Relaxed structures: Cmce P(010) on I4/mmm CaO2(001)

3 cells of P(010) on 4 of CaO2(001), with [100] along [100]; the film is strained by −0.4% and −2.7% in the plane and +0.1% along its normal. The learned potential PET-MAD placed the film on the substrate, for up to three pairs of terminations. DFT then relaxed up to 6 Å on each side of the interface, with the rest of the substrate held and the rest of the film rigid, and the same atoms of each slab alone.

The interface (Ca24O48P60), relaxed in r2SCAN+rVV10:
132
Lattice="3.2731 0 0 0 13.0925 0 0 0 57.6" pbc="T T F"
O 3.271 3.264 6.693
O 3.271 6.537 6.693
O 3.271 9.81 6.693
O 3.271 13.084 6.693
Ca 1.634 1.629 7.515
Ca 1.634 4.902 7.515
Ca 1.634 8.175 7.515
Ca 1.634 11.449 7.515
O 0 3.267 8.202
O 0 6.54 8.202
O 0 9.813 8.202
O 0 13.086 8.202
O 1.622 1.641 10.055
O 1.622 4.914 10.055
O 1.622 8.188 10.055
O 1.622 11.461 10.055
Ca 3.264 0.001 10.816
Ca 3.264 3.274 10.816
Ca 3.264 6.547 10.816
Ca 3.264 9.82 10.816
O 1.637 1.637 11.552
O 1.637 4.91 11.552
O 1.637 8.183 11.552
O 1.637 11.456 11.552
O 0 0 13.365
O 0 3.273 13.365
O 0 6.546 13.365
O 0 9.819 13.365
Ca 1.637 1.637 14.117
Ca 1.637 4.91 14.117
Ca 1.637 8.183 14.117
Ca 1.637 11.456 14.117
O 0 0 14.869
O 0 3.273 14.869
O 0 6.546 14.869
O 0 9.819 14.869
O 1.637 1.637 16.682
O 1.637 4.91 16.682
O 1.637 8.183 16.682
O 1.637 11.456 16.682
Ca 0 0 17.434
Ca 0 3.273 17.434
Ca 0 6.546 17.434
Ca 0 9.819 17.434
O 1.637 1.637 18.186
O 1.637 4.91 18.186
O 1.637 8.183 18.186
O 1.637 11.456 18.186
O 0 0 19.999
O 0 3.273 19.999
O 0 6.546 19.999
O 0 9.819 19.999
Ca 1.63 1.597 20.744
Ca 1.627 4.874 20.682
Ca 1.631 11.419 20.676
Ca 1.618 8.131 20.981
O 3.256 3.179 21.485
O 3.251 6.415 21.483
O 3.247 9.8 21.479
O 3.263 13.023 21.485
O 1.616 1.648 23.33
O 1.627 4.874 23.319
O 1.6 11.504 23.288
O 1.621 8.175 23.472
Ca 3.265 9.765 23.799
Ca 3.256 6.584 23.887
Ca 3.256 3.277 23.976
Ca 3.256 13.061 23.971
O 1.633 1.561 24.832
O 1.607 4.868 24.83
O 1.676 11.356 24.779
O 3.154 7.387 26.212
P 1.487 9.811 27.279
P 1.496 5.055 27.425
P 3.135 6.531 27.442
P 3.124 11.273 27.477
P 1.488 0.89 27.567
P 3.126 2.354 27.573
P 3.127 7.495 29.449
P 1.49 8.953 29.36
P 1.494 4.576 29.631
P 1.488 0.186 29.698
P 3.13 3.087 29.699
P 3.125 11.799 29.663
P 3.124 0.877 32.828
P 1.487 2.342 32.836
P 3.124 5.241 32.828
P 1.487 6.706 32.836
P 3.124 9.606 32.828
P 1.487 11.07 32.836
P 3.124 0.159 34.956
P 1.487 3.06 34.965
P 3.124 4.523 34.956
P 1.487 7.424 34.965
P 3.124 8.887 34.956
P 1.487 11.788 34.965
P 1.488 0.877 38.161
P 3.124 2.342 38.169
P 1.488 5.241 38.161
P 3.124 6.706 38.169
P 1.488 9.606 38.161
P 3.124 11.07 38.169
P 1.488 0.159 40.289
P 3.124 3.06 40.298
P 1.488 4.523 40.289
P 3.124 7.424 40.298
P 1.488 8.887 40.289
P 3.124 11.788 40.298
P 3.124 0.877 43.494
P 1.487 2.342 43.502
P 3.124 5.241 43.494
P 1.487 6.706 43.502
P 3.124 9.606 43.494
P 1.487 11.07 43.502
P 3.124 0.159 45.622
P 1.487 3.06 45.631
P 3.124 4.523 45.622
P 1.487 7.424 45.631
P 3.124 8.887 45.622
P 1.487 11.788 45.631
P 1.479 0.908 48.806
P 3.116 2.37 48.81
P 1.479 5.272 48.806
P 3.116 6.734 48.81
P 1.479 9.636 48.806
P 3.116 11.098 48.81
P 1.478 0.186 50.916
P 3.116 3.093 50.923
P 1.478 4.55 50.916
P 3.116 7.457 50.923
P 1.478 8.914 50.916
P 3.116 11.821 50.923

The strained slab of Cmce P(010) alone (P60), relaxed in r2SCAN+rVV10:
60
Lattice="3.2731 0 0 0 13.0925 0 0 0 38.4" pbc="T T F"
P 1.483 0.911 7.475
P 3.119 2.377 7.479
P 1.483 5.275 7.474
P 3.119 6.741 7.479
P 1.483 9.639 7.475
P 3.119 11.105 7.48
P 1.484 0.198 9.611
P 3.12 3.087 9.616
P 1.483 4.561 9.611
P 3.121 7.453 9.615
P 1.485 8.927 9.611
P 3.12 11.816 9.616
P 3.128 0.865 12.803
P 1.491 2.329 12.811
P 3.128 5.229 12.803
P 1.491 6.694 12.811
P 3.128 9.593 12.803
P 1.491 11.058 12.811
P 3.128 0.146 14.932
P 1.491 3.047 14.94
P 3.128 4.511 14.932
P 1.491 7.412 14.94
P 3.128 8.875 14.932
P 1.491 11.776 14.94
P 1.491 0.865 18.136
P 3.127 2.329 18.144
P 1.491 5.229 18.136
P 3.127 6.694 18.144
P 1.491 9.593 18.136
P 3.127 11.058 18.144
P 1.492 0.146 20.265
P 3.127 3.047 20.273
P 1.492 4.511 20.265
P 3.127 7.412 20.273
P 1.492 8.875 20.265
P 3.127 11.776 20.273
P 3.128 0.865 23.469
P 1.491 2.329 23.477
P 3.128 5.229 23.469
P 1.491 6.694 23.477
P 3.128 9.593 23.469
P 1.491 11.058 23.477
P 3.128 0.146 25.598
P 1.491 3.047 25.606
P 3.128 4.511 25.598
P 1.491 7.412 25.606
P 3.128 8.875 25.598
P 1.491 11.776 25.606
P 1.483 0.896 28.781
P 3.12 2.357 28.786
P 1.483 5.26 28.781
P 3.12 6.722 28.786
P 1.483 9.624 28.781
P 3.12 11.086 28.786
P 1.482 0.173 30.891
P 3.119 3.081 30.898
P 1.482 4.537 30.891
P 3.119 7.445 30.898
P 1.482 8.902 30.891
P 3.119 11.809 30.898
